Relaxed structures: amorphous Si50N25H17O8 at 2.467 g/cm³

A learned potential made each cell by melting and quenching, and DFT then relaxed it at 0 K.

A cell of the glass, at a fixed density (H19N29O9Si57), relaxed in r2SCAN+rVV10:
114
Lattice="11.3464 0 0 0 11.3464 0 0 0 11.3464" pbc="T T T"
Si 5.195 2.927 0.068
Si 4.015 4.991 0.068
Si 8.574 4.543 0.426
H 9.447 5.741 0.411
N 0.269 7.847 0.811
Si 0.02 0.985 1.046
H 0.482 5.22 0.95
O 11.071 10.673 1.027
Si 3.938 8.704 1.093
H 2.832 0.443 1.485
Si 7.065 9.754 1.482
Si 9.582 2.61 1.679
Si 0.254 6.395 1.806
Si 11.323 9.259 1.782
Si 4.969 10.681 1.948
Si 5.379 1.684 2.013
Si 6.011 7.714 1.989
Si 6.819 5.407 2.069
Si 2.041 1.423 2.313
N 8.093 10.933 2.316
Si 7.688 1.307 2.428
Si 4.478 5.158 2.404
N 9.922 8.958 2.732
N 10.207 6.081 2.842
N 1.534 6.697 2.941
Si 2.462 8.185 2.864
N 1.256 9.502 2.956
Si 3.701 2.965 3.14
N 10.304 3.159 3.266
H 1.653 4.198 3.329
Si 9.304 10.443 3.406
N 10.604 0.267 3.605
H 7.161 8.802 3.634
Si 9.698 7.528 3.681
Si 4.551 7.325 3.776
H 7.84 1.556 3.897
N 1.86 0.742 3.951
Si 10.184 4.741 3.999
H 8.285 7.31 3.993
Si 0.762 10.774 4.045
Si 1.629 5.432 4.145
Si 5.208 10.74 4.321
H 6.445 2.569 4.391
Si 7.117 4.87 4.429
Si 10.46 1.843 4.456
H 5.278 0.85 4.587
N 6.122 3.456 4.776
N 3.318 2.847 4.896
Si 7.127 9.494 4.945
N 8.796 4.775 5.047
N 8.845 9.999 5.042
N 0.161 5.218 5.079
H 2.747 5.665 5.066
N 10.574 7.792 5.155
H 9.263 1.748 5.293
Si 2.019 1.75 5.357
N 0.334 2.263 5.664
N 0.385 10.245 5.673
Si 4.741 3.277 5.821
Si 5.559 7.985 5.921
Si 10.232 9.306 5.897
H 7.632 1.841 6.123
Si 11.176 6.537 6.134
Si 4.016 9.761 6.117
Si 6.158 5.788 6.35
N 4.713 4.85 6.578
N 2.437 0.727 6.688
Si 1.78 10.415 6.7
N 5.053 1.892 6.819
Si 8.919 4.851 6.795
O 1.132 7.041 7.022
Si 6.69 1.438 7.166
H 6.552 11.308 7.205
H 8.865 0.087 7.308
Si 4.082 0.499 7.252
Si 11.075 2.648 7.284
N 9.955 6.16 7.296
N 9.456 3.352 7.512
N 7.376 5.199 7.484
N 9.753 8.996 7.523
O 11.122 1.215 8.109
Si 3.991 5.346 8.102
H 1.414 9.995 8.071
Si 1.819 6.194 8.286
Si 8.968 10.333 8.265
Si 9.604 7.467 8.375
Si 1.073 4.033 8.57
N 7.217 2.016 8.697
Si 3.219 3.277 8.756
O 7.507 9.821 8.758
Si 8.585 3.014 9.007
Si 7.368 5.677 9.177
N 8.103 7.255 9.192
H 3.169 8.717 9.156
Si 4.454 0.076 9.547
Si 10.593 0.947 9.617
O 10.622 7.584 9.622
O 9.816 10.863 9.575
Si 5.249 6.325 9.812
O 1.708 6.954 9.768
N 5.579 8.082 9.845
Si 7.215 8.603 9.837
O 9.554 2.136 9.981
N 8.192 4.379 10.018
Si 6.353 1.409 10.093
Si 4.206 9.14 10.126
H 1.022 9.356 10.242
Si 0.597 7.964 10.451
Si 3.34 1.875 10.57
O 0.376 1.041 10.754
Si 1.915 3.754 10.809
H 7.342 0.728 10.987
H 8.518 10.015 11.067
N 7.758 9.369 11.289

A cell of the glass, at a fixed density (H20N28O9Si57), relaxed in r2SCAN+rVV10:
114
Lattice="11.3237 0 0 0 11.3237 0 0 0 11.3237" pbc="T T T"
Si 2.296 2.402 0.2
N 5.619 0.644 0.443
N 2.827 0.727 0.397
Si 5.857 2.359 0.645
Si 9.395 7.108 0.639
N 4.083 5.045 0.7
H 3.145 7.61 0.77
Si 1.737 8.051 0.839
H 7.311 2.475 0.863
Si 10.31 4.784 0.89
N 6.938 5.099 0.909
Si 5.494 6.086 0.866
H 7.923 11.235 1.436
Si 10.565 1.514 1.474
Si 0.156 6.596 1.532
N 5.956 9.47 1.54
Si 10.575 10.439 1.523
Si 6.468 11.126 1.65
N 2.159 3.241 1.763
Si 2.481 0.178 2.058
N 4.962 2.839 2.095
Si 3.647 4.044 2.079
N 5.479 6.918 2.417
Si 9.441 3.344 2.459
Si 1.242 9.591 2.482
Si 7.631 4.842 2.555
H 3.817 11.131 2.584
Si 1.184 2.151 2.723
Si 8.68 6.853 2.852
Si 6.148 8.457 2.913
Si 9.424 9.191 3.11
N 6.157 0.53 3.22
N 7.832 8.366 3.288
Si 5.046 1.87 3.538
N 3.697 4.99 3.522
Si 10.773 7.266 3.647
Si 5.199 5.849 3.747
H 3.669 1.444 3.823
N 6.48 4.71 3.841
Si 11.012 3.29 4.16
N 5.399 9.274 4.296
H 1.814 0.886 4.566
Si 6.047 10.86 4.604
Si 1.186 8.798 4.723
H 5.257 6.721 4.913
Si 10.564 10.238 4.892
Si 10.131 1.314 5.039
H 8.658 1.405 4.982
N 5.331 2.569 5.134
Si 3.025 4.937 5.137
Si 6.574 3.778 5.293
H 4.97 0.11 5.379
H 7.941 3.228 5.402
N 2.64 9.785 5.367
Si 4.194 9.112 5.544
O 7.333 10.882 5.625
Si 2.192 0.083 5.73
N 2.604 3.337 5.709
Si 11.188 4.943 5.938
H 4.253 5.242 5.933
Si 1.547 6.63 5.91
H 4.035 7.724 5.984
Si 4.005 2.483 6.286
O 9.708 9.8 6.267
O 7.333 8.49 6.443
H 6.261 4.584 6.478
N 3.444 0.866 6.649
Si 8.153 9.885 6.608
N 0.85 0.019 6.788
O 8.205 6.106 6.808
Si 1.319 3.402 7.001
Si 11.229 1.494 7.057
H 5.799 10.259 7.055
N 4.858 9.885 7.171
Si 9.441 5.247 7.529
Si 7.36 7.279 7.508
H 0.543 8.817 7.607
N 4.394 3.192 7.827
H 4.969 9.072 7.787
O 5.832 7.074 8.026
Si 0.927 10.185 8.022
Si 3.784 11.173 7.98
Si 2.261 6.374 8.21
H 10.414 6.464 8.211
O 8.06 10.291 8.188
H 6.595 1.87 8.371
Si 3.012 4.158 8.484
N 2.568 10.133 8.534
O 8.173 7.763 8.814
Si 5.294 2.234 8.961
N 3.374 7.483 9.123
Si 10.524 0.969 9.189
Si 8.492 3.888 9.156
N 4.435 0.734 9.264
N 11.286 10.747 9.29
H 4.977 5.317 9.434
Si 0.213 6.356 9.431
Si 4.923 6.781 9.373
H 9.074 0.909 9.507
Si 8.21 9.252 9.457
Si 2.869 9.018 9.8
Si 10.678 4.266 9.986
O 9.568 9.228 10.301
O 6.905 9.536 10.356
N 5.302 3.053 10.481
Si 3.795 3.93 10.679
N 1.362 8.9 10.674
N 4.196 9.714 10.697
Si 11.121 9.754 10.66
Si 0.143 2.287 10.761
Si 4.226 0.131 10.886
N 5.54 7.273 10.925
Si 8.227 5.363 11.004
Si 5.655 8.965 11.249

A cell of the glass, at a fixed density (H19N29O9Si57), relaxed in r2SCAN+rVV10:
114
Lattice="11.3464 0 0 0 11.3464 0 0 0 11.3464" pbc="T T T"
Si 9.682 9.15 0.182
N 8.066 0.295 0.477
Si 5.281 1.962 0.528
Si 7.436 4.034 0.527
Si 6.609 10.557 0.48
N 5.108 0.212 0.702
Si 1.875 8.893 0.766
Si 5.704 5.522 1.068
N 2.303 1.017 1.288
Si 1.875 6.565 1.333
Si 0.1 4.779 1.443
N 3.422 9.425 1.429
H 9.31 2.229 1.513
Si 7.714 8.95 1.639
N 11.013 0.361 1.698
Si 9.286 0.771 1.708
Si 11.286 9.929 1.702
Si 3.596 11.168 1.659
N 5.192 2.518 2.159
Si 0.902 1.513 2.288
N 0.205 3.2 2.324
Si 9.743 6.413 2.257
Si 6.394 7.241 2.421
Si 4.782 4.152 2.656
Si 4.365 8.515 2.736
Si 8.071 3.814 2.96
N 8.86 0.284 3.317
N 6.215 0.015 3.415
Si 10.592 8.351 3.417
Si 7.676 10.428 3.352
N 3.583 11.213 3.391
Si 5.831 1.717 3.544
Si 2.725 7.062 3.461
Si 10.321 3.534 3.592
Si 7.924 5.964 3.782
N 7.362 2.488 3.911
N 1.402 1.359 3.966
Si 3.163 4.916 4.068
Si 4.938 10.38 4.071
H 10.848 4.692 4.371
Si 3.023 1.016 4.497
H 1.936 4.227 4.511
Si 8.559 1.421 4.623
N 4.432 2.024 4.627
N 10.11 2.189 4.717
H 5.503 7.929 4.821
Si 1.091 8.015 4.81
Si 5.338 4.834 4.912
N 7.788 9.602 4.856
Si 0.286 1.65 5.268
Si 9.296 8.892 5.331
O 1.52 9.46 5.466
N 5.34 10.593 5.749
Si 5.711 6.909 5.886
O 0.701 6.977 6.016
H 10.1 9.922 6.038
N 7.87 0.771 6.114
O 0.887 2.925 6.051
Si 4.725 2.973 6.06
Si 7.057 10.536 6.06
O 0.274 0.329 6.224
N 2.935 0.391 6.164
Si 7.927 6.405 6.187
Si 1.58 10.718 6.499
N 8.912 7.782 6.644
O 3.332 3.349 6.817
Si 4.531 0.266 6.88
H 10.298 4.082 6.964
N 5.483 1.81 7.082
H 3.411 8.502 7.066
Si 1.799 3.463 7.261
H 3.213 6.118 7.289
Si 7.179 1.708 7.492
Si 0.59 6.425 7.536
Si 4.108 7.268 7.493
O 1.355 4.986 7.616
N 7.169 9.799 7.587
N 8.066 3.167 7.774
H 10.548 6.21 7.927
H 10.357 1.845 7.995
Si 9.81 3.213 8.047
Si 7.55 4.834 8.037
O 1.599 10.165 8.019
Si 8.363 8.629 8.089
H 6.076 4.858 8.284
H 1.517 2.585 8.389
N 4.729 10.856 8.411
O 1.207 7.562 8.545
H 3.508 4.106 8.896
Si 6.384 10.629 8.876
N 7.233 0.797 9.008
H 10.085 11.217 9.022
Si 0.965 9.092 9.089
H 4.124 11.172 9.167
Si 10.064 9.752 9.311
N 10.19 4.003 9.574
Si 4.704 7.448 9.734
H 2.107 0.709 10.027
Si 7.036 7.973 10.027
Si 8.816 4.989 10.122
H 0.876 5.589 10.055
H 4.189 8.777 10.123
H 9.182 2.044 10.284
Si 3.253 3.942 10.337
N 6.646 9.725 10.288
Si 7.87 1.435 10.493
Si 0.265 4.318 10.529
O 1.792 9.247 10.491
N 1.628 3.252 10.665
N 3.964 2.467 10.917
Si 2.394 1.736 11.055
N 6.756 2.566 11.189
Si 3.746 5.984 11.284
Si 8.947 6.985 11.327

A cell of the glass, at a fixed density (H20N28O9Si57), relaxed in r2SCAN+rVV10:
114
Lattice="11.3237 0 0 0 11.3237 0 0 0 11.3237" pbc="T T T"
N 4.613 5.097 0.13
Si 7.697 4.974 0.324
O 5.58 2.454 0.417
O 3.92 0.357 0.451
Si 0.885 9.913 0.483
Si 7.986 10.691 0.45
O 6.507 0.002 0.653
H 4.186 7.587 0.794
Si 0.05 7.799 0.795
Si 5.299 0.998 1.038
Si 4.897 6.364 1.306
N 2.093 4.862 1.394
Si 7.124 7.009 1.409
Si 8.896 3.329 1.504
N 1.282 2.145 1.638
H 7.893 2.235 1.706
H 8.679 10.606 1.769
Si 1.161 6.18 1.947
O 1.338 10.7 1.857
H 10.548 0.655 2.251
Si 0.68 0.764 2.451
H 3.572 3.13 2.505
Si 2.128 3.441 2.466
H 2.559 8.133 2.497
O 5.224 1.043 2.633
Si 10.364 7.931 2.912
N 2.288 7.289 3.011
Si 8.067 8.078 3.328
Si 3.837 6.332 3.36
Si 10.889 5.735 3.506
H 7.173 11.26 3.462
Si 9.809 3.508 3.734
Si 6.114 4.155 3.713
Si 5.27 1.925 4.02
H 4.744 7.332 4.015
N 1.021 1.152 4.105
N 0.14 8.793 4.051
Si 0.751 2.883 4.244
Si 7.857 10.232 4.287
H 3.845 1.953 4.402
N 3.229 5.188 4.524
H 2.632 10.561 4.519
Si 1.43 7.716 4.588
N 9.437 10.9 4.641
N 0.619 6.197 4.911
Si 9.325 1.353 5.006
Si 8.035 4.475 5.002
Si 10.605 9.755 5.222
Si 1.75 0.13 5.287
Si 7.926 6.793 5.259
Si 4.685 4.734 5.443
Si 1.782 5.128 5.524
Si 4.202 9.215 5.467
N 1.43 3.456 5.719
N 2.724 8.014 5.712
Si 6.448 0.806 5.789
N 6.979 10.411 5.821
H 10.469 1.616 5.937
N 7.928 1.641 6.115
N 0.567 10.49 6.109
Si 5.839 7.523 6.161
Si 9.578 7.964 6.43
N 2.719 1.006 6.459
N 4.277 3.388 6.484
N 4.861 6.14 6.492
Si 2.658 2.724 6.665
Si 7.8 3.225 6.94
Si 3.312 6.876 6.914
N 2.178 5.638 7.109
N 4.161 10.005 7.24
N 5.529 1.115 7.373
Si 7.304 9.841 7.408
H 9.23 0.098 7.458
Si 3.88 0.305 7.534
Si 5.551 3.005 7.616
N 6.232 8.36 7.845
Si 0.48 10.275 7.825
N 8.663 8.796 7.88
H 10.703 1.913 8.09
N 2.322 3.118 8.298
Si 10.295 0.511 8.415
H 0.187 4.679 8.425
Si 10.485 8.435 8.442
H 1.815 10.142 8.413
Si 1.653 4.707 8.469
N 3.562 7.595 8.462
Si 4.627 8.903 8.454
Si 6.631 0.366 8.636
Si 9.32 3.704 8.648
Si 7.546 7.716 8.913
H 7.6 1.411 9.031
N 3.553 0.793 9.16
H 1.089 7.701 9.215
N 5.078 3.277 9.272
Si 3.483 2.554 9.415
Si 8.563 5.663 9.573
Si 2.422 7.199 9.679
H 4.797 9.429 9.824
H 5.822 11.32 9.789
N 2.26 5.504 9.879
Si 9.851 7.456 10.442
Si 2.868 0.104 10.571
Si 9.754 0.365 10.629
O 1.435 0.91 10.629
O 0.126 3.23 10.716
Si 9.851 2.711 10.781
O 2.216 9.944 10.796
N 2.862 3.044 10.914
Si 5.716 3.848 10.889
H 2.816 7.745 10.966
Si 7.801 8.497 11.062
Si 2.957 4.716 11.232
Si 1.349 2.369 11.306
O 10.843 10.592 11.26

A cell of the glass, at a fixed density (H19N29O10Si58), relaxed in r2SCAN+rVV10:
116
Lattice="11.4227 0 0 0 11.4227 0 0 0 11.4227" pbc="T T T"
N 7.729 8.406 0.105
O 10.891 9.971 0.22
N 10.029 1.336 0.251
Si 7.206 6.764 0.334
N 5.465 6.666 0.433
Si 1.058 10.066 0.444
Si 9.612 10.995 0.395
O 1.384 0.192 0.714
O 4.568 9.327 0.774
Si 5.643 10.597 0.767
Si 4.631 5.114 0.882
Si 6.064 3.391 1.022
N 9.024 3.909 1.084
O 3.047 7.346 1.342
Si 4.611 7.816 1.345
N 0.069 3.471 1.442
Si 7.756 9.622 1.412
Si 10.057 2.565 1.504
H 0.997 3.086 1.601
H 9.911 7.562 1.618
Si 3.068 2.369 1.703
O 1.45 9.296 1.805
H 0.018 4.385 1.877
H 1.844 5.192 1.924
N 7.565 6.173 1.974
Si 7.79 4.431 2.13
Si 1.951 7.885 2.406
Si 3.021 4.657 2.615
O 0.691 6.927 2.605
Si 5.098 2.389 2.821
Si 5.643 0.222 2.869
Si 10.509 7.063 2.867
N 9.723 1.782 3.026
N 5.246 7.808 2.971
N 7.821 8.758 2.973
Si 10.141 0.073 3.054
H 10.096 5.686 3.196
Si 6.898 7.251 3.174
H 7.012 11.361 3.381
H 0.776 0.497 3.493
Si 2.224 1.103 3.478
N 8.183 3.901 3.736
H 3.458 5.699 3.651
O 2.678 8.048 3.845
N 10.253 8.144 4.183
Si 4.214 8.582 4.191
Si 3.86 10.911 4.156
Si 8.834 9.101 4.32
Si 9.413 2.825 4.369
Si 2.139 3.305 4.37
H 0.699 3.635 4.433
N 9.323 10.775 4.439
N 7.115 6.41 4.687
H 1.5 9.816 4.733
H 10.484 3.744 4.753
Si 7.235 4.672 4.945
Si 5.319 3.414 4.98
H 0.672 6.95 5.528
Si 11.344 8.22 5.539
H 7.182 0.251 5.58
N 0.974 9.577 5.564
Si 8.641 0.199 5.791
N 9.295 1.806 5.842
N 8.018 8.734 5.831
Si 3.414 4.403 5.942
H 0.557 10.405 5.974
Si 7.102 7.295 6.186
Si 3.83 0.131 6.386
Si 4.922 8.164 6.445
Si 5.558 1.641 6.644
O 0.463 1.786 6.929
Si 3.459 6.474 7.005
N 10.427 8.405 6.985
Si 8.065 4.473 7.113
Si 10.311 2.237 7.21
Si 8.917 9.126 7.251
N 8.981 10.834 7.315
N 7.842 6.211 7.398
Si 1.87 1.027 7.486
N 9.805 3.916 7.463
Si 4.095 3.07 7.643
Si 4.366 9.926 8.009
Si 1.857 7.556 8.271
N 2.71 2.279 8.351
Si 11.075 7.734 8.419
O 1.393 11.116 8.39
Si 6.013 4.136 8.56
Si 6.702 1.125 8.718
Si 10.689 4.741 8.69
N 8.279 8.415 8.743
Si 8.82 0.291 8.814
N 10.065 1.478 8.787
N 0.951 4.66 8.871
Si 4.738 5.99 8.878
N 10.152 6.325 8.851
Si 8.474 6.702 8.941
Si 2.215 9.754 8.937
Si 1.931 3.337 9.437
H 5.213 7.316 9.396
H 10.915 8.696 9.532
Si 5.807 10.663 9.739
Si 1.581 6.016 9.958
Si 7.741 9.386 10.064
N 10.219 3.853 10.209
N 8.857 10.722 10.232
H 3.131 0.532 10.302
Si 10.738 2.056 10.257
Si 6.78 2.831 10.3
N 1.02 2.186 10.365
Si 3.437 4.781 10.425
N 8.029 5.874 10.48
O 1.895 9.609 10.554
Si 8.56 4.193 10.853
H 10.825 4.241 10.961
H 0.579 6.298 11.036
Si 2.244 1.256 11.251

A cell of the glass, at a fixed density (H20N28O9Si57), relaxed in r2SCAN+rVV10:
114
Lattice="11.3237 0 0 0 11.3237 0 0 0 11.3237" pbc="T T T"
H 0.131 6.239 0.043
Si 5.084 7.61 0.043
O 2.413 5.853 0.642
Si 6.107 0.216 0.701
O 3.835 8.42 0.674
Si 8.159 10.11 0.7
N 3.127 1.833 0.8
Si 6.227 3.336 0.91
Si 0.591 9.695 1.006
H 3.458 0.9 1.055
O 5.779 6.771 1.227
N 6.411 1.696 1.583
Si 9.705 1.955 1.564
H 5.05 3.955 1.616
Si 8.585 7.891 1.55
O 2.092 10.167 1.562
N 4.777 10.814 1.618
Si 10.123 11.045 1.697
Si 3.597 9.578 1.775
H 0.076 6.633 1.921
Si 10.381 4.131 1.958
Si 2.492 2.72 2.123
Si 8.019 4.39 2.091
Si 2.453 5.095 2.113
Si 10.886 8.01 2.217
Si 6.948 6.418 2.363
H 4.796 0.021 2.492
H 1.184 2.159 2.562
Si 7.722 2.158 2.713
H 3.719 5.576 2.707
H 3.445 2.462 3.221
H 10.045 10.682 3.151
O 3.652 8.929 3.278
Si 0.523 5.059 3.619
H 8.17 8.899 3.66
H 6.216 11.05 3.879
H 10.454 1.858 4.21
N 7.651 1.812 4.439
H 2.934 6.639 4.438
O 2.931 11.145 4.357
Si 0.062 7.985 4.455
Si 6.676 5.926 4.652
N 11.094 6.26 4.676
Si 3.094 9.514 4.696
N 4.966 1.864 4.819
N 0.851 3.781 4.836
Si 6.33 0.798 4.894
N 8.257 6.58 5.008
Si 8.447 8.312 4.989
Si 3.35 1.213 5.122
N 1.607 8.655 5.112
H 11.233 11.112 5.113
Si 10.731 2.898 5.214
N 9.4 4.026 5.256
N 3.7 4.337 5.283
N 6.573 4.275 5.304
N 10.092 8.743 5.399
Si 7.912 3.177 5.508
Si 2.317 3.27 5.532
Si 3.738 6.067 5.517
N 5.363 6.745 5.477
Si 5.111 3.417 5.595
Si 9.67 5.734 5.596
N 4.346 9.434 5.944
N 7.236 8.917 6.037
Si 10.572 10.265 6.121
Si 5.619 8.244 6.277
N 6.293 0.073 6.483
N 9.127 11.093 6.617
N 3.54 0.679 6.775
N 10.788 2.144 6.763
H 3.121 6.41 6.817
Si 1.346 8.429 6.833
H 0.609 7.16 7.007
Si 7.61 10.347 6.952
Si 4.707 10.803 7.011
N 7.917 2.376 7.079
N 2.16 2.963 7.241
N 0.431 9.829 7.313
Si 9.344 1.364 7.38
N 5.028 3.043 7.377
H 2.578 8.357 7.628
Si 3.521 2.05 7.781
Si 0.604 2.706 7.982
Si 9.746 6.151 7.961
N 5.516 8.012 7.981
Si 6.566 2.29 8.222
H 2.736 10.369 8.45
N 7.509 9.945 8.636
Si 4.768 4.376 8.676
Si 5.598 6.459 8.722
Si 1.305 10.383 8.718
N 4.914 10.552 8.727
H 3.308 4.391 8.836
Si 0.067 4.777 9.012
Si 5.986 9.267 9.056
Si 7.722 5.738 9.263
N 3.778 1.659 9.425
O 1.464 5.664 9.359
Si 10.115 8.047 9.467
Si 5.302 0.716 9.613
Si 9.697 0.929 9.615
Si 0.67 1.053 9.621
Si 8.85 10.031 9.763
Si 6.71 3.732 9.995
O 4.658 6.668 10.129
Si 0.912 8.698 10.273
H 2.214 3.527 10.518
Si 2.533 2.08 10.566
O 6.009 8.766 10.617
Si 8.827 2.657 10.849
Si 1.467 6.493 10.784
Si 9.009 6.637 10.942
Si 10.205 4.585 11.005
